Relaxed structures from a DFT study of the reaction NH2* + aniline → NHPh* + NH3 (surface group's replacement) on AlN(10-10), with one NH2 on each top Al and one H on each top N

They can include metastable forms, forms that only their symmetry keeps from distorting, and reference structures, such as a clean host or a free molecule. Many lattices were held, and may come from another functional. Learned potentials proposed many of the starting structures, and made any amorphous part.

A slab (48 Al, 36 H and 60 N atoms), relaxed in r2SCAN+rVV10 with the first 72 atoms held:
144
Lattice="10.556 0 0 -4.6852 8.7729 0 0 0 32.5" pbc="T T F"
H 1.182 0.505 6
H 3.92 1.971 6
H 6.657 3.428 6
H -1.161 4.895 6
H 1.577 6.352 6
H 4.315 7.818 6
H 2.739 0.37 6.476
H 5.476 1.83 6.475
H 8.215 3.294 6.476
H 0.396 4.754 6.476
H 3.135 6.218 6.476
H 5.872 7.679 6.476
N 1.778 0.233 6.77
N 4.515 1.695 6.77
N 7.253 3.156 6.77
N -0.566 4.62 6.77
N 2.173 6.081 6.771
N 4.91 7.544 6.77
H 8.093 1.277 7.665
H 0.274 2.738 7.665
H 3.012 4.201 7.665
H 5.75 5.662 7.665
H -2.068 7.125 7.665
H 0.67 8.586 7.665
Al 1.391 0.721 8.49
Al 4.128 2.183 8.49
Al 6.866 3.645 8.49
Al -0.952 5.107 8.49
Al 1.786 6.569 8.49
Al 4.524 8.031 8.49
N 8.298 0.921 8.608
N 0.48 2.384 8.607
N 3.218 3.846 8.607
N 5.956 5.308 8.607
N -1.863 6.77 8.607
N 0.875 8.232 8.607
N 3.023 0.95 9.423
N 5.761 2.412 9.423
N -2.057 3.875 9.423
N 0.681 5.337 9.423
N 3.418 6.799 9.423
N -4.4 8.261 9.423
Al 6.633 0.752 9.457
Al 9.371 2.214 9.457
Al 1.553 3.676 9.457
Al 4.29 5.138 9.457
Al 7.028 6.6 9.457
Al -0.79 8.062 9.457
Al 0.003 0.001 11.213
N 6.924 0.212 11.232
Al 2.741 1.463 11.213
N -0.894 1.674 11.232
Al 5.479 2.925 11.213
N 1.844 3.136 11.232
Al -2.339 4.387 11.213
N 4.581 4.598 11.232
Al 0.398 5.849 11.213
N -3.237 6.06 11.232
Al 3.136 7.311 11.213
N -0.499 7.522 11.232
Al 5.278 0.001 12.131
N 1.648 0.214 12.116
Al 8.016 1.463 12.131
N 4.386 1.676 12.116
Al 0.198 2.925 12.131
N 7.124 3.138 12.116
Al 2.936 4.387 12.131
N -0.694 4.6 12.116
Al 5.673 5.849 12.131
N 2.043 6.062 12.116
Al -2.145 7.311 12.131
N 4.781 7.524 12.116
Al 1.37 0.733 13.905
N 8.295 0.944 13.918
Al 4.107 2.196 13.904
N 0.477 2.406 13.92
Al 6.845 3.656 13.905
N 3.213 3.868 13.92
Al -0.973 5.118 13.905
N 5.951 5.329 13.92
Al 1.766 6.58 13.905
N -1.868 6.791 13.917
Al 4.504 8.043 13.905
N 0.871 8.254 13.918
Al 6.649 0.733 14.817
N 3.017 0.945 14.803
Al -1.17 2.193 14.82
N 5.752 2.406 14.805
Al 1.569 3.655 14.823
N -2.064 3.867 14.803
Al 4.305 5.117 14.823
N 0.673 5.328 14.8
Al -3.513 6.579 14.82
N 3.413 6.792 14.801
Al -0.777 8.042 14.817
N -4.406 8.254 14.803
Al -0.006 0.024 16.579
N 6.929 0.221 16.603
Al 2.723 1.482 16.578
N -0.892 1.677 16.608
Al 5.468 2.948 16.579
N 1.848 3.137 16.613
Al 8.199 4.405 16.579
N 4.581 4.596 16.615
Al 0.382 5.871 16.574
N -3.237 6.061 16.608
Al 3.123 7.334 16.575
N -0.506 7.525 16.603
N 1.663 0.194 17.429
N 4.397 1.65 17.424
N 7.129 3.114 17.428
N -0.689 4.58 17.421
N 2.054 6.037 17.415
N 4.791 7.507 17.42
Al 8.032 1.449 17.54
Al 0.207 2.906 17.543
Al 2.944 4.376 17.545
Al 5.686 5.834 17.543
Al -2.14 7.291 17.54
Al 0.614 8.736 17.525
H 1.833 6.454 18.334
H 1.432 0.565 18.364
H 4.255 1.898 18.405
H 6.946 3.51 18.364
H -0.833 4.947 18.37
H 4.567 7.832 18.37
N 0.892 8.214 19.232
N 8.322 0.938 19.27
N 0.531 2.368 19.262
N 3.129 4.034 19.328
N 5.952 5.277 19.267
N -1.874 6.762 19.269
H 9.273 0.963 19.62
H 1.381 2.798 19.623
H 5.103 4.858 19.642
H -2.413 5.978 19.618
H 0.257 7.62 19.748
H 3.61 3.295 19.821
H 1.736 8.406 19.752
H 6.262 5.963 19.945
H 7.717 1.262 20.015
H -0.191 2.513 19.957
H 2.73 4.658 20.017
H -1.818 7.443 20.017

A slab (48 Al, 6 C, 40 H and 60 N atoms), relaxed in r2SCAN+rVV10 with the first 72 atoms held:
154
Lattice="10.556 0 0 -4.6852 8.7729 0 0 0 32.5" pbc="T T F"
H 1.182 0.505 6
H 3.919 1.971 6
H 6.657 3.428 6
H -1.161 4.895 6
H 1.577 6.352 6
H 4.315 7.818 6
H 2.739 0.37 6.476
H 5.476 1.83 6.475
H 8.215 3.294 6.476
H 0.396 4.754 6.476
H 3.135 6.218 6.476
H 5.872 7.679 6.476
N 1.778 0.233 6.77
N 4.515 1.695 6.77
N 7.253 3.156 6.771
N -0.566 4.62 6.77
N 2.173 6.081 6.771
N 4.91 7.544 6.77
H 8.093 1.277 7.665
H 0.274 2.738 7.665
H 3.012 4.201 7.665
H 5.75 5.662 7.665
H -2.068 7.125 7.665
H 0.67 8.586 7.665
Al 1.391 0.721 8.49
Al 4.128 2.183 8.49
Al 6.866 3.645 8.49
Al -0.952 5.107 8.49
Al 1.786 6.569 8.49
Al 4.524 8.031 8.49
N 8.298 0.921 8.607
N 0.48 2.384 8.607
N 3.218 3.846 8.607
N 5.956 5.308 8.607
N -1.863 6.77 8.607
N 0.875 8.232 8.607
N 3.023 0.95 9.423
N 5.761 2.412 9.423
N -2.057 3.875 9.423
N 0.681 5.337 9.423
N 3.418 6.799 9.423
N -4.4 8.261 9.423
Al 6.633 0.752 9.457
Al 9.371 2.214 9.457
Al 1.553 3.676 9.457
Al 4.29 5.138 9.457
Al 7.028 6.6 9.457
Al -0.79 8.062 9.457
Al 0.003 0.001 11.213
N 6.924 0.212 11.232
Al 2.741 1.463 11.213
N -0.894 1.674 11.232
Al 5.479 2.925 11.213
N 1.843 3.136 11.232
Al -2.339 4.387 11.213
N 4.581 4.598 11.232
Al 0.398 5.849 11.213
N -3.237 6.06 11.232
Al 3.136 7.311 11.213
N -0.499 7.522 11.232
Al 5.278 0.001 12.131
N 1.648 0.213 12.116
Al 8.016 1.463 12.131
N 4.386 1.676 12.116
Al 0.198 2.925 12.131
N 7.124 3.138 12.116
Al 2.936 4.387 12.131
N -0.694 4.6 12.116
Al 5.673 5.849 12.131
N 2.043 6.062 12.116
Al -2.145 7.311 12.131
N 4.781 7.524 12.116
Al 1.369 0.732 13.905
N 8.295 0.943 13.919
Al 4.106 2.194 13.905
N 0.477 2.406 13.918
Al 6.845 3.656 13.903
N 3.214 3.869 13.918
Al -0.974 5.118 13.905
N 5.952 5.33 13.917
Al 1.763 6.581 13.904
N -1.865 6.793 13.92
Al 4.502 8.042 13.905
N 0.871 8.255 13.92
Al 6.649 0.732 14.82
N 3.015 0.942 14.804
Al -1.168 2.192 14.821
N 5.753 2.404 14.8
Al 1.569 3.656 14.82
N -2.065 3.865 14.801
Al 4.307 5.119 14.818
N 0.672 5.331 14.803
Al -3.512 6.579 14.82
N 3.409 6.791 14.802
Al -0.774 8.043 14.821
N -4.407 8.252 14.801
Al 10.544 0.016 16.577
N 6.927 0.215 16.611
Al 2.719 1.484 16.578
N -0.885 1.676 16.609
Al 5.466 2.95 16.572
N 1.849 3.145 16.608
Al 8.2 4.403 16.577
N 4.589 4.606 16.605
Al 0.374 5.867 16.576
N -3.231 6.062 16.606
Al 3.122 7.333 16.575
N -0.491 7.533 16.616
N 1.655 0.183 17.428
N 4.387 1.664 17.42
N 7.129 3.108 17.422
N -0.691 4.572 17.421
N 2.04 6.045 17.423
N 4.786 7.495 17.423
Al 5.287 0.007 17.529
Al 8.038 1.448 17.545
Al 0.216 2.913 17.542
Al 2.958 4.378 17.534
Al 5.694 5.833 17.546
Al -2.129 7.286 17.544
H 1.424 0.549 18.365
H 4.194 2.018 18.367
H 6.917 3.47 18.364
H -0.912 4.943 18.359
H 1.867 6.336 18.39
H 4.581 7.86 18.365
N -1.721 6.732 19.241
N 8.425 0.927 19.252
N 0.613 2.405 19.255
N 3.321 3.951 19.26
N 6.092 5.324 19.25
N 1.006 8.429 19.3
H 1.999 8.239 19.425
H 1.571 2.581 19.547
H 9.38 1.077 19.564
H 4.28 3.959 19.59
H 7.051 5.438 19.564
H -0.786 6.983 19.551
H 3.242 0.698 19.726
H 7.811 1.16 20.025
H 0.01 2.654 20.03
H 2.717 4.142 20.048
H 5.482 5.523 20.032
H -2.334 6.982 20.009
C 5.194 0.178 20.489
C 3.898 0.715 20.589
H 2.289 8.511 21.623
C 5.98 0.177 21.659
C 3.426 1.237 21.785
H 2.416 1.638 21.819
C 5.501 0.707 22.849
C 4.221 1.247 22.926
H 6.138 0.688 23.729
H 3.848 1.655 23.859

A slab (48 Al, 6 C, 40 H and 60 N atoms), relaxed in r2SCAN+rVV10 with the first 72 atoms held:
154
Lattice="10.556 0 0 -4.6852 8.7729 0 0 0 32.5" pbc="T T F"
H 1.182 0.505 6
H 3.919 1.971 6
H 6.657 3.428 6
H -1.161 4.895 6
H 1.577 6.352 6
H 4.315 7.818 6
H 2.739 0.37 6.476
H 5.476 1.83 6.475
H 8.215 3.294 6.476
H 0.396 4.754 6.476
H 3.135 6.218 6.476
H 5.872 7.679 6.476
N 1.778 0.233 6.77
N 4.515 1.695 6.77
N 7.253 3.156 6.771
N -0.566 4.62 6.77
N 2.173 6.081 6.771
N 4.91 7.544 6.77
H 8.093 1.277 7.665
H 0.274 2.738 7.665
H 3.012 4.201 7.665
H 5.75 5.662 7.665
H -2.068 7.125 7.665
H 0.67 8.586 7.665
Al 1.391 0.721 8.49
Al 4.128 2.183 8.49
Al 6.866 3.645 8.49
Al -0.952 5.107 8.49
Al 1.786 6.569 8.49
Al 4.524 8.031 8.49
N 8.298 0.921 8.607
N 0.48 2.384 8.607
N 3.218 3.846 8.607
N 5.956 5.308 8.607
N -1.863 6.77 8.607
N 0.875 8.232 8.607
N 3.023 0.95 9.423
N 5.761 2.412 9.423
N -2.057 3.875 9.423
N 0.681 5.337 9.423
N 3.418 6.799 9.423
N -4.4 8.261 9.423
Al 6.633 0.752 9.457
Al 9.371 2.214 9.457
Al 1.553 3.676 9.457
Al 4.29 5.138 9.457
Al 7.028 6.6 9.457
Al -0.79 8.062 9.457
Al 0.003 0.001 11.213
N 6.924 0.212 11.232
Al 2.741 1.463 11.213
N -0.894 1.674 11.232
Al 5.479 2.925 11.213
N 1.843 3.136 11.232
Al -2.339 4.387 11.213
N 4.581 4.598 11.232
Al 0.398 5.849 11.213
N -3.237 6.06 11.232
Al 3.136 7.311 11.213
N -0.499 7.522 11.232
Al 5.278 0.001 12.131
N 1.648 0.213 12.116
Al 8.016 1.463 12.131
N 4.386 1.676 12.116
Al 0.198 2.925 12.131
N 7.124 3.138 12.116
Al 2.936 4.387 12.131
N -0.694 4.6 12.116
Al 5.673 5.849 12.131
N 2.043 6.062 12.116
Al -2.145 7.311 12.131
N 4.781 7.524 12.116
Al 1.37 0.733 13.904
N 8.295 0.942 13.918
Al 4.107 2.195 13.905
N 0.477 2.407 13.919
Al 6.845 3.657 13.903
N 3.213 3.868 13.919
Al -0.973 5.117 13.906
N 5.95 5.329 13.919
Al 1.764 6.582 13.903
N -1.865 6.792 13.92
Al 4.504 8.042 13.905
N 0.87 8.256 13.919
Al 6.65 0.733 14.816
N 3.016 0.944 14.806
Al -1.169 2.193 14.82
N 5.753 2.405 14.804
Al 1.568 3.656 14.823
N 8.489 3.864 14.798
Al 4.305 5.117 14.821
N 0.677 5.333 14.801
Al -3.512 6.578 14.821
N 3.409 6.79 14.804
Al -0.776 8.043 14.819
N -4.405 8.253 14.799
Al -0.004 0.02 16.574
N 6.926 0.215 16.606
Al 2.714 1.482 16.579
N -0.89 1.671 16.604
Al 5.471 2.956 16.575
N 1.847 3.138 16.613
Al 8.201 4.402 16.576
N 4.578 4.6 16.611
Al 0.376 5.868 16.576
N 7.318 6.059 16.606
Al 3.126 7.335 16.576
N -0.495 7.535 16.613
N 1.664 0.18 17.433
N 4.386 1.671 17.419
N 7.131 3.108 17.433
N -0.684 4.568 17.398
N 2.047 6.05 17.435
N 4.793 7.504 17.413
Al 5.286 0.003 17.51
Al 8.037 1.444 17.544
Al 0.203 2.909 17.543
Al 2.944 4.37 17.547
Al 5.685 5.833 17.542
Al -2.131 7.272 17.549
H -0.885 4.99 18.323
H 1.419 0.557 18.363
H 4.261 1.949 18.396
H 6.952 3.51 18.368
H 1.836 6.354 18.391
H 4.579 7.839 18.362
N -1.784 6.617 19.205
N 8.387 0.887 19.252
N 0.539 2.369 19.262
N 3.12 4.05 19.329
N 5.956 5.287 19.263
N 0.968 8.464 19.294
H 1.963 8.297 19.439
H 9.35 0.958 19.566
H 1.374 2.84 19.611
H 5.137 4.811 19.637
H 3.148 0.639 19.662
H -2.435 6.01 19.685
H 3.486 3.255 19.838
H -1.188 7.07 19.883
H 7.801 1.197 20.019
H -0.185 2.528 19.955
H 2.826 4.739 20.01
H 6.245 5.961 19.962
C 5.126 0.239 20.45
C 3.809 0.739 20.516
C 5.894 0.313 21.632
H 2.214 8.672 21.629
C 3.307 1.3 21.685
H 2.28 1.658 21.69
C 5.385 0.881 22.789
C 4.089 1.39 22.829
H 6.011 0.92 23.677
H 3.694 1.828 23.739

A slab (48 Al, 6 C, 40 H and 60 N atoms), relaxed in r2SCAN+rVV10 with the first 72 atoms held:
154
Lattice="10.556 0 0 -4.6852 8.7729 0 0 0 32.5" pbc="T T F"
H 1.182 0.505 6
H 3.919 1.971 6
H 6.657 3.428 6
H -1.161 4.895 6
H 1.577 6.352 6
H 4.315 7.818 6
H 2.739 0.37 6.476
H 5.476 1.83 6.475
H 8.215 3.294 6.476
H 0.396 4.754 6.476
H 3.135 6.218 6.476
H 5.872 7.679 6.476
N 1.778 0.233 6.77
N 4.515 1.695 6.77
N 7.253 3.156 6.771
N -0.566 4.62 6.77
N 2.173 6.081 6.771
N 4.91 7.544 6.77
H 8.093 1.277 7.665
H 0.274 2.738 7.665
H 3.012 4.201 7.665
H 5.75 5.662 7.665
H -2.068 7.125 7.665
H 0.67 8.586 7.665
Al 1.391 0.721 8.49
Al 4.128 2.183 8.49
Al 6.866 3.645 8.49
Al -0.952 5.107 8.49
Al 1.786 6.569 8.49
Al 4.524 8.031 8.49
N 8.298 0.921 8.607
N 0.48 2.384 8.607
N 3.218 3.846 8.607
N 5.956 5.308 8.607
N -1.863 6.77 8.607
N 0.875 8.232 8.607
N 3.023 0.95 9.423
N 5.761 2.412 9.423
N -2.057 3.875 9.423
N 0.681 5.337 9.423
N 3.418 6.799 9.423
N -4.4 8.261 9.423
Al 6.633 0.752 9.457
Al 9.371 2.214 9.457
Al 1.553 3.676 9.457
Al 4.29 5.138 9.457
Al 7.028 6.6 9.457
Al -0.79 8.062 9.457
Al 0.003 0.001 11.213
N 6.924 0.212 11.232
Al 2.741 1.463 11.213
N -0.894 1.674 11.232
Al 5.479 2.925 11.213
N 1.843 3.136 11.232
Al -2.339 4.387 11.213
N 4.581 4.598 11.232
Al 0.398 5.849 11.213
N -3.237 6.06 11.232
Al 3.136 7.311 11.213
N -0.499 7.522 11.232
Al 5.278 0.001 12.131
N 1.648 0.213 12.116
Al 8.016 1.463 12.131
N 4.386 1.676 12.116
Al 0.198 2.925 12.131
N 7.124 3.138 12.116
Al 2.936 4.387 12.131
N -0.694 4.6 12.116
Al 5.673 5.849 12.131
N 2.043 6.062 12.116
Al -2.145 7.311 12.131
N 4.781 7.524 12.116
Al 1.369 0.732 13.904
N 8.295 0.943 13.919
Al 4.107 2.194 13.905
N 0.477 2.407 13.918
Al 6.846 3.656 13.904
N 3.214 3.869 13.918
Al -0.974 5.118 13.905
N 5.953 5.33 13.917
Al 1.764 6.581 13.904
N -1.864 6.793 13.92
Al 4.503 8.042 13.904
N 0.871 8.255 13.919
Al 6.65 0.732 14.82
N 3.015 0.942 14.803
Al -1.167 2.193 14.821
N 5.754 2.404 14.801
Al 1.569 3.657 14.82
N -2.065 3.865 14.802
Al 4.308 5.119 14.818
N 0.673 5.331 14.804
Al -3.511 6.578 14.82
N 3.409 6.791 14.802
Al -0.773 8.043 14.822
N -4.407 8.252 14.8
Al 10.545 0.017 16.575
N 6.928 0.216 16.611
Al 2.721 1.484 16.577
N -0.885 1.677 16.609
Al 5.466 2.949 16.574
N 1.851 3.144 16.608
Al 8.202 4.403 16.578
N 4.59 4.606 16.605
Al 0.375 5.867 16.577
N -3.229 6.062 16.605
Al 3.122 7.334 16.574
N -0.489 7.533 16.616
N 1.655 0.185 17.426
N 4.388 1.663 17.422
N 7.13 3.109 17.426
N -0.689 4.572 17.425
N 2.042 6.044 17.423
N 4.786 7.496 17.42
Al 5.289 0.007 17.531
Al 8.039 1.447 17.545
Al 0.218 2.911 17.543
Al 2.96 4.377 17.534
Al 5.695 5.836 17.543
Al -2.128 7.289 17.545
H 1.427 0.55 18.363
H 4.194 2.027 18.366
H 6.92 3.466 18.369
H -0.91 4.944 18.362
H 1.866 6.333 18.39
H 4.584 7.863 18.361
N 8.434 0.923 19.249
N -1.723 6.745 19.244
N 0.622 2.396 19.252
N 3.333 3.934 19.255
N 6.085 5.339 19.253
N 1.024 8.423 19.296
H 2.017 8.218 19.404
H 1.582 2.561 19.542
H 9.391 1.072 19.557
H 4.295 3.986 19.576
H 7.045 5.441 19.565
H -0.788 6.994 19.558
H 3.287 0.729 19.783
H 7.823 1.145 20.027
H 0.024 2.63 20.035
H 2.73 4.11 20.047
H 5.48 5.567 20.032
H -2.339 6.99 20.009
C 5.242 0.158 20.502
C 3.958 0.715 20.635
H 2.349 8.439 21.594
C 6.048 0.12 21.658
C 3.518 1.224 21.849
H 2.518 1.645 21.909
C 5.601 0.633 22.866
C 4.332 1.196 22.976
H 6.251 0.585 23.734
H 3.983 1.593 23.922

A slab (48 Al, 6 C, 40 H and 60 N atoms), relaxed in r2SCAN+rVV10 with the first 72 atoms held:
154
Lattice="10.556 0 0 -4.6852 8.7729 0 0 0 32.5" pbc="T T F"
H 1.182 0.505 6
H 3.92 1.971 6
H 6.657 3.428 6
H -1.161 4.895 6
H 1.577 6.352 6
H 4.315 7.818 6
H 2.739 0.37 6.476
H 5.476 1.83 6.475
H 8.215 3.294 6.476
H 0.396 4.754 6.476
H 3.135 6.218 6.476
H 5.872 7.679 6.476
N 1.778 0.233 6.77
N 4.515 1.695 6.77
N 7.253 3.156 6.77
N -0.566 4.62 6.77
N 2.173 6.081 6.771
N 4.91 7.544 6.77
H 8.093 1.277 7.665
H 0.274 2.738 7.665
H 3.012 4.201 7.665
H 5.75 5.662 7.665
H -2.068 7.125 7.665
H 0.67 8.586 7.665
Al 1.391 0.721 8.49
Al 4.128 2.183 8.49
Al 6.866 3.645 8.49
Al -0.952 5.107 8.49
Al 1.786 6.569 8.49
Al 4.524 8.031 8.49
N 8.298 0.921 8.608
N 0.48 2.384 8.607
N 3.218 3.846 8.607
N 5.956 5.308 8.607
N -1.863 6.77 8.607
N 0.875 8.232 8.607
N 3.023 0.95 9.423
N 5.761 2.412 9.423
N -2.057 3.875 9.423
N 0.681 5.337 9.423
N 3.418 6.799 9.423
N -4.4 8.261 9.423
Al 6.633 0.752 9.457
Al 9.371 2.214 9.457
Al 1.553 3.676 9.457
Al 4.29 5.138 9.457
Al 7.028 6.6 9.457
Al -0.79 8.062 9.457
Al 0.003 0.001 11.213
N 6.924 0.212 11.232
Al 2.741 1.463 11.213
N -0.894 1.674 11.232
Al 5.479 2.925 11.213
N 1.844 3.136 11.232
Al -2.339 4.387 11.213
N 4.581 4.598 11.232
Al 0.398 5.849 11.213
N -3.237 6.06 11.232
Al 3.136 7.311 11.213
N -0.499 7.522 11.232
Al 5.278 0.001 12.131
N 1.648 0.214 12.116
Al 8.016 1.463 12.131
N 4.386 1.676 12.116
Al 0.198 2.925 12.131
N 7.124 3.138 12.116
Al 2.936 4.387 12.131
N -0.694 4.6 12.116
Al 5.673 5.849 12.131
N 2.043 6.062 12.116
Al -2.145 7.311 12.131
N 4.781 7.524 12.116
Al 1.369 0.732 13.905
N 8.295 0.943 13.92
Al 4.107 2.194 13.905
N 0.477 2.407 13.919
Al 6.845 3.656 13.904
N 3.214 3.869 13.919
Al -0.974 5.118 13.905
N 5.952 5.33 13.918
Al 1.763 6.581 13.904
N -1.865 6.793 13.92
Al 4.502 8.042 13.905
N 0.871 8.256 13.92
Al 6.65 0.733 14.82
N 3.015 0.943 14.805
Al -1.168 2.193 14.822
N 5.753 2.405 14.801
Al 1.569 3.657 14.82
N -2.065 3.866 14.801
Al 4.307 5.119 14.819
N 0.672 5.331 14.803
Al -3.511 6.58 14.82
N 3.409 6.791 14.802
Al -0.774 8.043 14.822
N -4.407 8.253 14.801
Al 10.543 0.018 16.577
N 6.927 0.217 16.611
Al 2.719 1.486 16.579
N -0.885 1.678 16.609
Al 5.466 2.95 16.573
N 1.85 3.146 16.608
Al 8.199 4.404 16.578
N 4.59 4.607 16.606
Al 0.374 5.869 16.577
N -3.23 6.064 16.606
Al 3.122 7.334 16.575
N -0.49 7.535 16.616
N 1.654 0.186 17.429
N 4.387 1.665 17.422
N 7.129 3.109 17.423
N -0.691 4.575 17.422
N 2.04 6.045 17.423
N 4.785 7.497 17.423
Al 5.288 0.008 17.53
Al 8.038 1.449 17.545
Al 0.216 2.915 17.543
Al 2.959 4.379 17.535
Al 5.694 5.835 17.546
Al -2.128 7.29 17.545
H 1.426 0.549 18.367
H 4.194 2.022 18.368
H 6.916 3.472 18.365
H -0.91 4.943 18.361
H 1.866 6.335 18.39
H 4.58 7.864 18.364
N -1.721 6.746 19.244
N 8.43 0.929 19.251
N 0.612 2.413 19.256
N 3.322 3.95 19.261
N 6.093 5.329 19.251
N 1.022 8.425 19.296
H 2.014 8.225 19.408
H 1.571 2.585 19.549
H 9.385 1.085 19.562
H 4.281 3.967 19.589
H 7.052 5.448 19.564
H -0.784 6.991 19.554
H 3.28 0.73 19.765
H 7.816 1.152 20.026
H 0.01 2.665 20.031
H 2.719 4.15 20.047
H 5.484 5.532 20.033
H -2.334 6.998 20.012
C 5.231 0.161 20.499
C 3.945 0.716 20.622
H 2.33 8.443 21.604
C 6.028 0.123 21.66
C 3.495 1.225 21.833
H 2.494 1.644 21.884
C 5.571 0.636 22.865
C 4.301 1.198 22.966
H 6.216 0.59 23.738
H 3.944 1.594 23.911

A slab (48 Al, 6 C, 40 H and 60 N atoms), relaxed in r2SCAN+rVV10 with the first 72 atoms held:
154
Lattice="10.556 0 0 -4.6852 8.7729 0 0 0 32.5" pbc="T T F"
H 1.182 0.505 6
H 3.92 1.971 6
H 6.657 3.428 6
H -1.161 4.895 6
H 1.577 6.352 6
H 4.315 7.818 6
H 2.739 0.37 6.476
H 5.476 1.83 6.475
H 8.215 3.294 6.476
H 0.396 4.754 6.476
H 3.135 6.218 6.476
H 5.872 7.679 6.476
N 1.778 0.233 6.77
N 4.515 1.695 6.77
N 7.253 3.156 6.77
N -0.566 4.62 6.77
N 2.173 6.081 6.771
N 4.91 7.544 6.77
H 8.093 1.277 7.665
H 0.274 2.738 7.665
H 3.012 4.201 7.665
H 5.75 5.662 7.665
H -2.068 7.125 7.665
H 0.67 8.586 7.665
Al 1.391 0.721 8.49
Al 4.128 2.183 8.49
Al 6.866 3.645 8.49
Al -0.952 5.107 8.49
Al 1.786 6.569 8.49
Al 4.524 8.031 8.49
N 8.298 0.921 8.608
N 0.48 2.384 8.607
N 3.218 3.846 8.607
N 5.956 5.308 8.607
N -1.863 6.77 8.607
N 0.875 8.232 8.607
N 3.023 0.95 9.423
N 5.761 2.412 9.423
N -2.057 3.875 9.423
N 0.681 5.337 9.423
N 3.418 6.799 9.423
N -4.4 8.261 9.423
Al 6.633 0.752 9.457
Al 9.371 2.214 9.457
Al 1.553 3.676 9.457
Al 4.29 5.138 9.457
Al 7.028 6.6 9.457
Al -0.79 8.062 9.457
Al 0.003 0.001 11.213
N 6.924 0.212 11.232
Al 2.741 1.463 11.213
N -0.894 1.674 11.232
Al 5.479 2.925 11.213
N 1.844 3.136 11.232
Al -2.339 4.387 11.213
N 4.581 4.598 11.232
Al 0.398 5.849 11.213
N -3.237 6.06 11.232
Al 3.136 7.311 11.213
N -0.499 7.522 11.232
Al 5.278 0.001 12.131
N 1.648 0.214 12.116
Al 8.016 1.463 12.131
N 4.386 1.676 12.116
Al 0.198 2.925 12.131
N 7.124 3.138 12.116
Al 2.936 4.387 12.131
N -0.694 4.6 12.116
Al 5.673 5.849 12.131
N 2.043 6.062 12.116
Al -2.145 7.311 12.131
N 4.781 7.524 12.116
Al 1.37 0.733 13.903
N 8.293 0.942 13.92
Al 4.108 2.196 13.905
N 0.476 2.407 13.919
Al 6.845 3.657 13.904
N 3.213 3.868 13.92
Al -0.972 5.117 13.905
N 5.949 5.329 13.919
Al 1.765 6.582 13.903
N -1.867 6.79 13.918
Al 4.504 8.041 13.906
N 0.869 8.255 13.919
Al 6.647 0.733 14.82
N 3.017 0.944 14.804
Al -1.17 2.191 14.821
N 5.753 2.406 14.806
Al 1.569 3.655 14.821
N -2.064 3.865 14.799
Al 4.304 5.118 14.824
N 0.676 5.331 14.804
Al -3.513 6.578 14.82
N 3.407 6.791 14.801
Al -0.778 8.041 14.816
N -4.403 8.255 14.798
Al -0.004 0.019 16.577
N 6.912 0.216 16.614
Al 2.715 1.484 16.575
N -0.891 1.675 16.607
Al 5.474 2.956 16.579
N 1.845 3.141 16.612
Al 8.201 4.401 16.574
N 4.579 4.597 16.614
Al 0.38 5.869 16.575
N 7.32 6.056 16.605
Al 3.128 7.338 16.576
N -0.501 7.524 16.606
N 1.665 0.19 17.433
N 4.386 1.672 17.42
N 7.141 3.104 17.434
N -0.687 4.578 17.413
N 2.049 6.052 17.435
N 4.799 7.495 17.398
Al 8.041 1.429 17.55
Al 0.204 2.906 17.543
Al 2.944 4.371 17.548
Al 5.684 5.836 17.544
Al -2.141 7.284 17.544
Al 0.586 8.768 17.511
H 4.557 7.899 18.323
H 1.43 0.565 18.367
H 4.226 1.932 18.397
H 6.962 3.519 18.363
H -0.847 4.943 18.362
H 1.91 6.396 18.39
N 8.388 0.77 19.204
N 0.506 2.375 19.262
N 3.104 4.044 19.329
N 5.943 5.249 19.261
N -1.876 6.684 19.253
N 0.636 8.287 19.294
H 0.222 7.367 19.439
H 1.342 2.816 19.643
H 5.094 4.798 19.602
H -2.474 5.925 19.563
H 9.252 0.968 19.691
H 5.926 2.122 19.658
H 3.532 3.283 19.841
H 7.676 0.527 19.878
H -0.223 2.488 19.957
H 2.752 4.706 20.01
H 6.205 5.93 19.965
H -1.812 7.344 20.019
C 5.167 0.255 20.453
C 5.483 1.627 20.517
H -0.216 7.365 21.636
C 0.004 8.43 21.639
C 5.311 2.356 21.688
H 5.584 3.408 21.69
C 4.515 0.394 22.799
C 4.816 1.754 22.838
H -0.54 8.669 23.69
H 4.685 2.324 23.751
